Relaxed surfaces of HfN (Fm-3m)

Miller indices refer to the conventional cell with roughly a = 4.5 Å. A slab's termination, or an adsorbate's site, needn't be the most stable one. Unless it was free, the lattice is the bulk crystal's, which may come from another functional.

A (100) slab (7 Hf and 7 N atoms), relaxed in PBEsol:
14
Lattice="3.1828 0 0 0 3.1828 0 0 0 28.5037" pbc="T T F"
N 1.591 1.591 7.43
Hf 0 0 7.615
N 0 0 9.741
Hf 1.591 1.591 9.767
Hf 0 0 11.987
N 1.591 1.591 12.017
N 0 0 14.252
Hf 1.591 1.591 14.252
Hf 0 0 16.516
N 1.591 1.591 16.487
Hf 1.591 1.591 18.737
N 0 0 18.763
Hf 0 0 20.888
N 1.591 1.591 21.073
